Relaxed structures from a DFT study of interstitial C in a stack of monoclinic ZrO2(010) between TiN(001) electrodes with 5.5 more O per nm²

They can include metastable forms and reference structures, such as a clean host or a free molecule. Learned potentials proposed many of the starting structures, and made any amorphous part.

A periodic cell (CN60O124Ti60Zr56), relaxed in r2SCAN:
301
Lattice="10.6607 0 0 3.6445 10.1684 0 0.5174 -0.2549 30.6042" pbc="T T T"
Ti 5.812 7.664 0.02
N 11.241 2.207 0.133
N 11.942 6.361 0.142
Ti 9.859 6.621 0.071
N 6.097 9.806 0.138
N 8.918 0.383 0.208
N 4.822 1.256 0.177
N 7.2 2.992 0.174
N 3.041 3.84 0.208
N 5.393 5.579 0.211
N 3.666 8.097 0.213
N 10.204 8.905 0.234
N 9.555 4.654 0.252
N 7.823 7.205 0.252
Ti 8.96 0.451 2.214
N 6.862 0.87 2.219
Ti 4.777 1.287 2.199
N 2.718 1.71 2.224
Ti 11.309 2.099 2.155
N 9.245 2.54 2.209
Ti 7.182 2.964 2.224
N 5.1 3.411 2.185
Ti 3.022 3.77 2.24
N 11.639 4.24 2.174
N 7.481 5.091 2.231
N 3.349 5.977 2.194
N 9.884 6.773 2.217
N 5.743 7.672 2.228
Ti 3.674 8.151 2.225
N 12.262 8.493 2.198
N 8.126 9.34 2.207
Ti 6.05 9.829 2.215
N 0.347 0.035 2.253
Ti 9.564 4.617 2.258
Ti 5.398 5.54 2.279
Ti 11.961 6.369 2.253
Ti 7.813 7.213 2.292
Ti 10.2 8.941 2.276
N 11.318 2.132 4.335
Ti 9.249 2.544 4.347
N 7.179 2.972 4.336
Ti 5.098 3.376 4.348
N 3.033 3.826 4.333
Ti 11.642 4.226 4.307
N 9.567 4.655 4.347
Ti 7.491 5.068 4.345
N 5.416 5.523 4.33
Ti 3.341 5.964 4.313
N 11.944 6.361 4.328
Ti 9.88 6.772 4.334
N 10.19 8.906 4.347
Ti 0.335 0.038 4.411
N 8.927 0.447 4.354
Ti 6.858 0.87 4.374
N 4.784 1.28 4.355
Ti 2.721 1.694 4.361
N 7.805 7.208 4.359
Ti 5.723 7.67 4.369
N 3.665 8.081 4.355
Ti 12.268 8.5 4.351
Ti 8.122 9.353 4.356
N 6.049 9.765 4.385
Ti 7.206 2.963 6.439
Ti 3.005 3.818 6.434
Ti 9.577 4.622 6.436
Ti 5.394 5.49 6.378
Ti 11.956 6.337 6.404
Ti 7.798 7.18 6.422
Ti 10.201 8.903 6.424
Ti 8.925 0.492 6.463
N 6.847 0.866 6.52
Ti 4.764 1.265 6.511
N 2.72 1.706 6.491
Ti 11.315 2.155 6.489
N 9.254 2.549 6.486
N 5.108 3.377 6.478
N 11.632 4.249 6.488
N 7.493 5.073 6.46
N 3.34 5.946 6.475
N 9.872 6.766 6.482
N 5.716 7.626 6.546
Ti 3.65 8.066 6.478
N 12.259 8.5 6.483
N 8.121 9.309 6.526
Ti 6.058 9.794 6.504
N 0.323 0.033 6.557
N 3.055 3.848 8.437
N 5.439 5.46 8.402
N 11.919 6.408 8.408
N 10.233 8.856 8.43
N 11.35 2.161 8.502
N 7.193 2.959 8.528
N 9.547 4.638 8.467
N 7.799 7.143 8.505
N 3.628 8.052 8.537
N 8.878 0.52 8.625
N 4.749 1.299 8.572
Ti 5.136 3.426 8.597
Ti 5.626 7.405 8.606
N 6.028 9.813 8.582
Ti 10.849 0.162 8.718
Ti 6.852 0.918 8.703
Ti 7.477 5.082 8.721
Ti 9.905 6.714 8.686
Ti 12.207 8.446 8.681
Ti 8.249 9.102 8.706
Ti 3.27 5.96 8.895
Ti 2.73 1.891 9.041
Ti 11.695 4.319 9.005
Ti 9.299 2.678 9.094
C 6.486 9.526 9.875
O 2.133 5.289 10.36
O 5.901 8.355 10.379
O 5.078 3.446 10.533
O 10.626 3.576 10.499
O 4.444 6.233 10.527
O 10.184 6.201 10.511
O 10.647 0.583 10.628
O 7.465 5.03 10.551
O 9.045 8.561 10.641
O 12.036 8.578 10.572
O 2.724 0.433 10.715
O 6.7 0.801 10.664
O 2.454 2.767 10.68
O 8.506 2.517 10.943
Zr 8.739 0.313 11.507
Zr 3.572 4.519 11.572
Zr 9.132 4.666 11.601
Zr 8.06 9.82 11.76
Zr 6.418 2.588 11.86
Zr 10.625 7.624 11.939
Zr 11.542 2.16 11.963
Zr 5.238 7.327 12.119
O 4.803 1.401 12.669
O 9.105 6.34 12.814
O 3.696 6.187 12.899
O 9.989 1.144 12.959
O 6.823 8.752 12.992
O 12.069 8.932 13.045
O 10.381 3.649 13.102
O 2.334 3.698 13.078
O 5.047 3.786 13.125
O 7.708 3.78 13.107
O 7.417 1.193 13.195
O 4.194 8.68 13.167
O 9.442 8.897 13.183
O 2.008 1.179 13.336
O 11.667 6.382 13.313
O 6.391 6.295 13.393
Zr 3.618 2.364 14.141
Zr 13.325 7.479 14.101
Zr 8.938 2.384 14.197
Zr 8.053 7.415 14.177
Zr 6.267 4.631 14.625
Zr 11.621 4.679 14.566
Zr 5.395 9.712 14.586
Zr 10.767 9.755 14.635
O 3.525 0.616 15.254
O 2.587 5.769 15.34
O 8.763 0.693 15.398
O 7.955 5.738 15.359
O 7.493 3.247 15.73
O 2.175 3.256 15.693
O 4.823 3.26 15.66
O 10.178 3.288 15.665
O 6.613 8.339 15.69
O 9.3 8.347 15.679
O 3.939 8.352 15.68
O 11.948 8.361 15.697
O 0.828 0.661 16.02
O 6.123 0.69 16.014
O 10.627 5.749 16.029
O 5.291 5.737 16.05
Zr 8.932 4.648 16.785
Zr 3.573 4.659 16.752
Zr 8.066 9.728 16.76
Zr 13.405 9.729 16.777
Zr 6.207 2.37 17.224
Zr 11.557 2.373 17.202
Zr 10.692 7.446 17.21
Zr 5.347 7.451 17.206
O 4.476 1.284 17.901
O 9.837 1.29 17.922
O 3.628 6.371 17.912
O 8.973 6.369 17.92
O 6.796 8.827 18.243
O 2.317 3.749 18.252
O 7.652 3.748 18.276
O 4.981 3.753 18.328
O 10.321 3.756 18.325
O 4.132 8.841 18.337
O 9.463 8.842 18.327
O 12.132 8.828 18.252
O 1.819 1.279 18.667
O 7.141 1.277 18.675
O 6.285 6.366 18.684
O 11.621 6.365 18.686
Zr 8.879 2.348 19.378
Zr 3.542 2.353 19.375
Zr 8.019 7.436 19.379
Zr 13.357 7.436 19.384
Zr 6.255 4.638 19.826
Zr 11.583 4.638 19.822
Zr 5.402 9.723 19.826
Zr 10.729 9.718 19.824
O 3.496 0.618 20.513
O 8.817 0.623 20.52
O 2.662 5.701 20.517
O 7.991 5.703 20.517
O 2.148 3.239 20.935
O 4.815 3.231 20.87
O 10.137 3.238 20.865
O 3.965 8.314 20.877
O 6.623 8.321 20.937
O 9.293 8.313 20.87
O 11.956 8.32 20.932
O 7.479 3.245 20.965
O 0.8 0.627 21.27
O 6.157 0.61 21.296
O 5.327 5.692 21.31
O 10.644 5.695 21.301
Zr 3.59 4.613 21.995
Zr 8.915 4.613 22.008
Zr 8.057 9.695 21.994
Zr 13.396 9.707 21.987
Zr 6.204 2.348 22.434
Zr 11.523 2.362 22.425
Zr 5.357 7.416 22.447
Zr 10.677 7.425 22.423
O 4.49 1.242 23.132
O 3.626 6.328 23.144
O 8.942 6.343 23.143
O 9.807 1.247 23.177
O 2.314 3.74 23.488
O 7.665 3.727 23.544
O 10.317 3.738 23.534
O 4.1 8.794 23.524
O 6.777 8.784 23.485
O 9.44 8.801 23.531
O 12.105 8.811 23.467
O 4.989 3.719 23.555
O 1.821 1.25 23.812
O 7.158 1.281 23.887
O 6.268 6.317 23.94
O 11.628 6.329 23.883
Zr 3.526 2.322 24.576
Zr 8.897 2.339 24.642
Zr 7.981 7.376 24.611
Zr 13.311 7.38 24.585
Zr 5.317 9.736 25.016
Zr 10.688 9.724 24.977
Zr 6.281 4.574 25.105
Zr 11.604 4.631 25.081
O 3.342 0.626 25.726
O 7.928 5.727 25.841
O 8.651 0.702 25.881
O 2.623 5.687 25.874
O 3.845 8.304 26.048
O 4.833 3.133 26.085
O 2.186 3.173 26.139
O 10.219 3.284 26.056
O 9.211 8.301 26.089
O 11.888 8.386 26.095
O 6.494 8.356 26.206
O 5.886 0.556 26.34
O 11.249 0.667 26.319
O 7.527 3.244 26.308
O 10.575 5.842 26.416
O 5.197 5.6 26.473
Zr 7.905 9.684 27.197
Zr 13.312 9.662 27.247
Zr 3.604 4.413 27.284
Zr 9.082 4.668 27.287
Zr 5.118 7.33 27.523
Zr 6.223 2.129 27.563
Zr 11.561 2.245 27.64
Zr 10.583 7.634 27.597
O 4.434 1.138 28.392
O 4.194 8.903 28.477
O 10.024 3.287 28.581
O 2.057 3.767 28.641
O 12.249 8.367 28.645
O 2.086 0.782 28.676
O 7.421 0.94 28.697
O 10.209 0.96 28.709
O 5.273 3.508 28.715
O 3.887 5.979 28.672
O 9.114 8.768 28.677
O 7.766 4.784 28.783
O 10.116 6.151 28.82
O 6.557 7.545 28.822
Ti 0.75 -0.141 29.978
Ti 3.339 1.201 30.07
Ti 9.786 2.356 30.259
Ti 7.372 0.721 30.49
Ti 12.278 3.976 30.538
Ti 7.949 4.844 30.545
Ti 5.499 3.311 30.586
Ti 3.868 5.856 30.576
Ti 12.666 8.266 30.564
Ti 8.79 8.969 30.572

A periodic cell (CN60O124Ti60Zr56), relaxed in r2SCAN:
301
Lattice="10.6607 0 0 3.6445 10.1684 0 0.5174 -0.2549 30.6042" pbc="T T T"
Ti 5.824 7.705 0.016
N 11.231 2.258 0.118
N 11.938 6.408 0.145
Ti 9.854 6.668 0.077
N 6.115 9.837 0.123
N 8.918 0.427 0.202
N 4.819 1.307 0.158
N 7.192 3.042 0.17
N 3.035 3.908 0.198
N 5.396 5.627 0.202
N 3.654 8.15 0.204
N 10.208 8.944 0.245
N 9.55 4.702 0.261
N 7.824 7.248 0.258
Ti 11.303 2.156 2.139
N 0.34 0.087 2.225
Ti 8.951 0.499 2.205
N 6.863 0.921 2.204
Ti 4.779 1.341 2.193
N 2.713 1.769 2.184
N 9.242 2.593 2.2
Ti 7.186 3.03 2.225
N 5.098 3.474 2.17
Ti 3.017 3.838 2.223
N 11.635 4.295 2.171
N 7.481 5.146 2.238
N 3.349 6.03 2.188
N 9.883 6.824 2.229
N 5.739 7.723 2.216
Ti 3.677 8.195 2.216
N 12.256 8.543 2.204
N 8.131 9.391 2.196
Ti 6.047 9.878 2.2
Ti 9.561 4.674 2.264
Ti 5.406 5.596 2.267
Ti 11.949 6.427 2.26
Ti 7.815 7.258 2.305
Ti 10.189 8.983 2.274
N 8.928 0.504 4.346
N 4.785 1.356 4.293
Ti 2.712 1.772 4.315
N 11.315 2.19 4.311
Ti 9.256 2.599 4.342
N 7.182 3.03 4.325
Ti 5.098 3.462 4.328
N 3.031 3.886 4.32
Ti 11.643 4.279 4.306
N 5.417 5.586 4.34
Ti 3.341 6.001 4.307
N 11.949 6.413 4.333
N 3.655 8.138 4.329
N 6.041 9.835 4.315
Ti 0.324 0.107 4.364
Ti 6.87 0.93 4.35
N 9.567 4.711 4.357
Ti 7.486 5.129 4.363
Ti 9.883 6.833 4.357
N 7.802 7.272 4.384
Ti 5.717 7.714 4.366
Ti 12.26 8.555 4.377
N 10.189 8.968 4.355
Ti 8.112 9.422 4.362
Ti 4.786 1.369 6.374
N 2.722 1.775 6.437
Ti 7.22 3.034 6.412
N 5.113 3.465 6.446
Ti 3.01 3.874 6.422
Ti 9.582 4.671 6.447
Ti 5.393 5.574 6.432
Ti 11.952 6.388 6.409
Ti 7.82 7.256 6.389
Ti 3.617 8.117 6.417
Ti 5.991 9.895 6.424
N 0.305 0.086 6.505
Ti 8.934 0.551 6.453
N 6.87 0.93 6.49
Ti 11.32 2.206 6.463
N 9.261 2.604 6.501
N 11.639 4.299 6.502
N 7.497 5.157 6.503
N 3.34 6.003 6.481
N 9.865 6.833 6.53
N 5.716 7.71 6.494
N 12.243 8.562 6.509
Ti 10.204 8.978 6.456
N 8.102 9.409 6.493
N 4.814 1.423 8.402
N 3.083 3.832 8.445
N 5.447 5.564 8.427
N 11.954 6.444 8.44
N 5.934 9.826 8.428
N 11.385 2.16 8.479
N 7.212 3.019 8.539
N 9.561 4.677 8.486
Ti 5.534 7.725 8.472
N 10.126 9.005 8.494
Ti 8.161 9.63 8.518
N 8.909 0.544 8.623
Ti 5.078 3.437 8.557
Ti 10.018 6.695 8.646
N 3.627 8.117 8.589
Ti 12.236 8.544 8.647
Ti 0.326 0.147 8.72
Ti 6.899 0.966 8.702
Ti 7.439 4.976 8.709
N 7.859 7.293 8.807
Ti 11.721 4.262 8.931
Ti 3.275 5.959 8.933
Ti 2.8 1.709 9.023
Ti 9.347 2.656 9.051
C 7.607 7.692 10.055
O 3.756 0.244 10.251
O 2.082 5.119 10.363
O 6.341 7.774 10.418
O 5.084 3.388 10.543
O 10.679 3.512 10.489
O 10.184 6.219 10.537
O 10.745 0.517 10.642
O 6.745 0.787 10.643
O 7.49 5.001 10.574
O 4.287 6.145 10.629
O 11.973 8.577 10.596
O 2.512 2.456 10.709
O 8.481 8.126 10.889
O 8.566 2.471 10.964
Zr 8.785 0.254 11.505
Zr 3.551 4.409 11.563
Zr 9.166 4.605 11.571
Zr 6.458 2.535 11.832
Zr 11.551 2.128 11.954
Zr 10.698 7.504 12.025
Zr 7.808 9.935 12.059
Zr 5.22 7.153 12.18
O 4.981 1.345 12.888
O 9.179 6.22 12.901
O 2.302 0.887 13.018
O 10.114 1.056 13.021
O 3.721 6.038 13.02
O 7.528 1.103 13.145
O 2.294 3.543 13.085
O 10.383 3.596 13.109
O 5.022 3.722 13.13
O 7.713 3.697 13.118
O 4.178 8.567 13.15
O 6.746 8.567 13.114
O 9.441 8.844 13.112
O 12.104 8.844 13.081
O 11.721 6.288 13.295
O 6.435 6.14 13.369
Zr 13.34 7.406 14.139
Zr 3.633 2.328 14.172
Zr 8.963 2.315 14.185
Zr 8.068 7.296 14.189
Zr 6.257 4.533 14.639
Zr 11.599 4.603 14.601
Zr 5.376 9.624 14.571
Zr 10.759 9.71 14.612
O 3.465 0.57 15.257
O 8.733 0.645 15.413
O 2.531 5.714 15.404
O 7.902 5.68 15.416
O 2.17 3.19 15.688
O 4.816 3.201 15.678
O 7.497 3.172 15.735
O 10.178 3.239 15.674
O 3.929 8.304 15.681
O 6.586 8.295 15.714
O 9.281 8.299 15.652
O 11.929 8.313 15.696
O 0.8 0.634 15.955
O 6.092 0.639 15.986
O 5.26 5.688 16.032
O 10.579 5.714 15.994
Zr 3.571 4.615 16.774
Zr 8.923 4.587 16.802
Zr 8.05 9.674 16.754
Zr 13.392 9.685 16.775
Zr 6.208 2.302 17.232
Zr 11.554 2.309 17.21
Zr 5.349 7.392 17.22
Zr 10.685 7.396 17.21
O 4.477 1.225 17.903
O 9.846 1.234 17.928
O 3.641 6.315 17.937
O 8.983 6.312 17.935
O 12.129 8.782 18.249
O 2.314 3.695 18.253
O 4.985 3.694 18.33
O 7.651 3.693 18.283
O 10.323 3.701 18.323
O 4.133 8.793 18.328
O 6.798 8.776 18.253
O 9.462 8.792 18.311
O 1.828 1.218 18.648
O 7.151 1.218 18.664
O 6.298 6.308 18.672
O 11.63 6.312 18.663
Zr 3.542 2.308 19.38
Zr 8.881 2.304 19.389
Zr 8.02 7.392 19.384
Zr 13.353 7.4 19.389
Zr 6.252 4.592 19.835
Zr 11.58 4.599 19.827
Zr 5.398 9.676 19.832
Zr 10.724 9.672 19.828
O 3.486 0.581 20.517
O 8.808 0.583 20.523
O 2.649 5.667 20.521
O 7.98 5.664 20.524
O 2.146 3.201 20.929
O 4.811 3.196 20.87
O 10.134 3.205 20.864
O 3.961 8.282 20.873
O 6.621 8.28 20.934
O 9.29 8.281 20.865
O 11.953 8.28 20.927
O 7.479 3.203 20.963
O 0.795 0.598 21.261
O 6.152 0.579 21.286
O 5.319 5.662 21.3
O 10.638 5.666 21.292
Zr 3.588 4.584 21.999
Zr 8.913 4.584 22.016
Zr 8.056 9.666 21.998
Zr 13.396 9.678 21.994
Zr 6.201 2.316 22.44
Zr 11.523 2.331 22.429
Zr 10.677 7.392 22.429
Zr 5.356 7.384 22.451
O 4.492 1.214 23.134
O 3.625 6.302 23.143
O 8.943 6.317 23.141
O 9.809 1.222 23.177
O 2.312 3.716 23.485
O 7.663 3.703 23.542
O 10.318 3.714 23.532
O 4.101 8.769 23.52
O 6.775 8.761 23.478
O 9.44 8.775 23.529
O 12.103 8.786 23.462
O 4.988 3.694 23.55
O 1.828 1.224 23.804
O 7.162 1.256 23.88
O 6.271 6.291 23.931
O 11.631 6.305 23.879
Zr 3.526 2.304 24.582
Zr 8.896 2.324 24.647
Zr 7.978 7.36 24.613
Zr 13.313 7.362 24.59
Zr 5.315 9.72 25.02
Zr 10.685 9.707 24.98
Zr 6.278 4.557 25.111
Zr 11.604 4.615 25.087
O 3.344 0.607 25.725
O 7.928 5.711 25.832
O 8.649 0.689 25.874
O 2.622 5.677 25.871
O 3.848 8.295 26.047
O 4.831 3.127 26.079
O 2.19 3.162 26.137
O 10.214 3.275 26.056
O 9.209 8.284 26.09
O 11.894 8.372 26.088
O 6.497 8.337 26.189
O 5.888 0.539 26.34
O 11.254 0.668 26.31
O 7.525 3.231 26.309
O 10.577 5.832 26.418
O 5.201 5.598 26.47
Zr 7.9 9.663 27.204
Zr 13.321 9.666 27.245
Zr 3.612 4.412 27.294
Zr 9.08 4.668 27.289
Zr 5.119 7.331 27.531
Zr 6.21 2.116 27.57
Zr 11.56 2.25 27.648
Zr 10.589 7.634 27.596
O 4.427 1.133 28.377
O 4.207 8.923 28.466
O 10.024 3.309 28.588
O 2.047 3.796 28.629
O 12.25 8.387 28.643
O 2.079 0.811 28.68
O 7.424 0.965 28.702
O 10.199 0.973 28.693
O 5.262 3.518 28.704
O 3.889 5.995 28.669
O 9.137 8.783 28.675
O 7.762 4.827 28.776
O 10.122 6.167 28.826
O 6.571 7.597 28.807
Ti 0.738 -0.11 29.976
Ti 3.345 1.227 30.076
Ti 9.783 2.393 30.269
Ti 7.37 0.767 30.504
Ti 12.273 4.024 30.528
Ti 7.946 4.886 30.54
Ti 5.502 3.352 30.586
Ti 3.864 5.893 30.586
Ti 12.667 8.303 30.552
Ti 8.79 9.017 30.565
